Relaxed structures: Fm-3m K2Se(110) on P-43m Cu3NbS4(110)

1 cell of K2Se(110) on 1 of Cu3NbS4(110), with [1-10] along [001]; the film is strained by +0.9% and +0.9% in the plane and −0.6% along its normal. The learned potential PET-MAD placed the film on the substrate, for up to three pairs of terminations. DFT then relaxed up to 6 Å on each side of the interface, with the rest of the substrate held and the rest of the film rigid, and the same atoms of each slab alone.

The interface (15 Cu, 14 K, 5 Nb, 20 S and 7 Se atoms), relaxed in r2SCAN+rVV10:
61
Lattice="5.4478 0 0 0 7.7043 0 0 0 50.4" pbc="T T F"
S 4.175 4.192 6.916
Cu 2.966 5.982 7.356
Nb 2.737 3.847 8.739
S 1.358 2.036 8.806
Cu 0.012 3.936 8.841
S 1.399 5.806 8.913
Cu 2.665 1.929 10.709
S 4.035 3.815 10.659
S 4.059 0.001 10.776
Cu 2.767 5.737 10.765
Cu 0 0 12.658
Nb 2.724 0 12.658
S 1.389 1.887 12.658
S 1.389 5.817 12.658
S 4.059 0 14.546
Cu 2.724 1.926 14.584
S 4.059 3.852 14.623
Cu 2.724 5.778 14.584
S 1.389 1.965 16.51
Cu 0 3.852 16.51
Nb 2.724 3.852 16.51
S 1.389 5.74 16.51
Cu 2.724 1.926 18.437
S 4.059 3.852 18.398
Cu 2.724 5.778 18.437
S 4.059 0 18.475
Cu 0 0 20.363
Nb 2.724 0 20.363
S 1.389 1.887 20.363
S 1.389 5.817 20.363
S 4.062 0.016 22.249
Cu 2.72 1.955 22.254
S 4.042 3.875 22.327
Cu 2.733 5.785 22.313
S 1.329 2.006 24.094
Nb 2.732 3.815 24.243
Cu 0.019 3.917 24.154
S 1.48 5.784 24.279
Cu 3.043 5.89 25.958
S 4.112 3.888 26.078
K 0.636 1.567 27.154
Se 3.317 7.413 27.653
K 0.553 5.608 27.77
Se 0.641 3.41 30.136
K 3.362 1.574 30.172
K 3.349 5.274 30.203
K 0.635 1.482 32.825
K 0.636 5.339 32.825
Se 3.359 7.263 32.825
K 3.36 1.487 35.508
Se 0.635 3.411 35.508
K 3.359 5.335 35.507
K 0.635 1.482 38.19
K 0.636 5.339 38.19
Se 3.359 7.263 38.19
K 3.356 1.51 40.819
K 3.355 5.316 40.816
Se 0.628 3.413 40.942
Se 3.351 7.264 43.367
K 0.63 1.332 43.51
K 0.631 5.5 43.507

The strained slab of Fm-3m K2Se(110) alone (14 K and 7 Se atoms), relaxed in r2SCAN+rVV10:
21
Lattice="5.4478 0 0 0 7.7043 0 0 0 30.24" pbc="T T F"
K 0.633 1.329 7.123
K 0.632 5.496 7.121
Se 3.355 7.263 7.258
Se 0.634 3.413 9.693
K 3.358 1.513 9.807
K 3.363 5.311 9.808
K 0.637 1.483 12.435
K 0.638 5.34 12.435
Se 3.361 7.263 12.435
K 3.362 1.488 15.117
Se 0.637 3.411 15.117
K 3.361 5.335 15.117
K 0.637 1.483 17.799
K 0.638 5.34 17.8
Se 3.361 7.263 17.8
K 3.358 1.51 20.429
K 3.357 5.316 20.426
Se 0.63 3.413 20.552
Se 3.353 7.265 22.976
K 0.632 1.333 23.119
K 0.633 5.5 23.117
